Relaxed structures: I4/mmm KAgO(110) on Cmcm Ta3N5(001)

1 cell of KAgO(110) on 2 of Ta3N5(001), with [001] along [1-10]; the film is strained by +4.9% and +1.3% in the plane and −1.7% along its normal. The learned potential PET-MAD placed the film on the substrate, for up to three pairs of terminations. DFT then relaxed up to 6 Å on each side of the interface, with the rest of the substrate held and the rest of the film rigid, and the same atoms of each slab alone.

The interface (12 Ag, 12 K, 50 N, 12 O and 30 Ta atoms), relaxed in r2SCAN+rVV10:
116
Lattice="-1.937 5.1202 0 -5.811 -5.1202 0 0 0 57.6" pbc="T T F"
N -3.877 -3.101 6.693
N -1.94 2.02 6.693
Ta -5.814 -3.659 6.959
Ta -3.877 1.461 6.959
N -3.876 -0.303 7.415
N -1.939 4.817 7.415
Ta -3.875 -1.88 8.518
Ta -1.938 3.241 8.518
N -5.812 -2.613 8.628
N -3.875 2.507 8.628
N -3.872 -0.463 10.026
N -1.935 4.658 10.026
N -3.875 -3.133 10.43
N -1.938 1.987 10.43
Ta -5.809 -3.74 10.628
Ta -3.872 1.381 10.628
Ta -3.874 -1.368 11.84
Ta -1.937 3.752 11.84
N -5.811 -1.963 11.98
N -3.874 3.158 11.98
N -5.811 -4.639 12.447
N -3.874 0.482 12.447
Ta -5.811 -3.104 13.791
N -3.874 -2.426 13.791
Ta -3.874 2.016 13.791
N -1.937 2.694 13.791
N -5.811 -4.639 15.135
N -3.874 0.482 15.135
N -5.811 -1.963 15.603
N -3.874 3.158 15.603
Ta -3.874 -1.368 15.743
Ta -1.937 3.752 15.743
Ta -5.811 -3.752 16.976
Ta -3.874 1.368 16.976
N -3.874 -3.158 17.116
N -1.937 1.963 17.116
N -3.874 -0.482 17.584
N -1.937 4.639 17.584
N -5.811 -2.694 18.927
Ta -3.874 -2.016 18.927
N -3.874 2.426 18.927
Ta -1.937 3.104 18.927
N -3.874 -0.482 20.271
N -1.937 4.639 20.271
N -3.874 -3.158 20.739
N -1.937 1.963 20.739
Ta -5.811 -3.752 20.879
Ta -3.874 1.368 20.879
Ta -3.874 -1.368 22.112
Ta -1.937 3.752 22.112
N -5.811 -1.963 22.252
N -3.874 3.158 22.252
N -5.811 -4.639 22.72
N -3.874 0.482 22.72
Ta -5.811 -3.104 24.063
N -3.874 -2.426 24.063
Ta -3.874 2.016 24.063
N -1.937 2.694 24.063
N -5.811 -4.639 25.407
N -3.874 0.482 25.407
N -5.811 -1.963 25.875
N -3.874 3.158 25.875
Ta -3.874 -1.368 26.015
Ta -1.937 3.752 26.015
Ta -5.801 -3.748 27.228
Ta -3.885 1.387 27.223
N -3.874 -3.137 27.402
N -1.939 1.961 27.403
N -3.882 -0.463 27.844
N -1.918 4.641 27.84
N -5.79 -2.694 29.2
N -3.9 2.488 29.211
Ta -1.92 3.127 29.246
Ta -3.907 -1.904 29.283
N -3.963 -0.386 30.564
N -1.92 4.606 30.554
Ta -5.809 -3.846 30.945
Ta -3.894 1.407 30.941
N -1.91 1.835 30.918
N -3.9 -3.113 31.059
K -2.284 -0.722 32.64
K -7.026 -1.619 32.922
O -5.97 -4.067 33.034
O -3.624 1.69 33.02
Ag -5.771 1.413 33.366
Ag -5.934 -4.259 35.075
Ag -3.659 1.858 35.06
O -5.791 -4.464 37.092
Ag -5.758 1.347 37.073
O -3.79 2.038 37.087
K -2.576 -0.44 37.198
K -1.213 3.131 37.215
K -0.233 0.522 39.683
K -3.546 2.169 39.685
O -6.747 -1.938 39.796
Ag -4.797 -1.214 39.766
O -2.849 -0.491 39.796
Ag -6.76 -1.941 41.834
Ag -2.832 -0.487 41.836
O -6.745 -1.937 43.872
Ag -4.799 -1.208 43.906
O -2.853 -0.483 43.876
K -0.234 0.523 43.989
K -3.545 2.17 43.989
K -2.578 -0.391 46.476
K -1.201 3.082 46.474
O -5.779 -4.498 46.588
Ag -5.766 1.346 46.557
O -3.817 2.069 46.588
Ag -5.782 -4.494 48.626
Ag -3.814 2.087 48.627
O -5.775 -4.484 50.669
Ag -5.768 1.373 50.69
O -3.822 2.102 50.669
K -2.471 -0.318 50.868
K -1.314 3.046 50.864

The strained slab of I4/mmm KAgO(110) alone (12 Ag, 12 K and 12 O atoms), relaxed in r2SCAN+rVV10:
36
Lattice="-1.937 5.1202 0 -5.811 -5.1202 0 0 0 32" pbc="T T F"
K -2.48 -0.33 6.99
K -1.32 3.035 6.986
O -5.778 -4.497 7.166
Ag -5.775 1.356 7.168
O -3.834 2.088 7.167
Ag -5.773 -4.502 9.21
Ag -3.83 2.077 9.211
O -5.77 -4.508 11.251
Ag -5.765 1.341 11.29
O -3.822 2.068 11.251
K -2.572 -0.385 11.357
K -1.208 3.067 11.356
K -0.229 0.516 13.84
K -3.543 2.163 13.842
Ag -4.794 -1.22 13.922
O -6.744 -1.944 13.953
O -2.845 -0.497 13.953
Ag -6.757 -1.947 15.991
Ag -2.829 -0.493 15.993
O -6.741 -1.944 18.029
O -2.849 -0.489 18.033
Ag -4.795 -1.215 18.063
K -0.23 0.517 18.146
K -3.541 2.164 18.145
K -2.574 -0.398 20.633
K -1.197 3.076 20.631
O -5.775 -4.504 20.744
Ag -5.762 1.34 20.714
O -3.813 2.063 20.744
Ag -5.778 -4.5 22.783
Ag -3.81 2.081 22.784
O -5.771 -4.49 24.826
Ag -5.765 1.367 24.847
O -3.818 2.096 24.826
K -2.467 -0.324 25.024
K -1.31 3.04 25.02
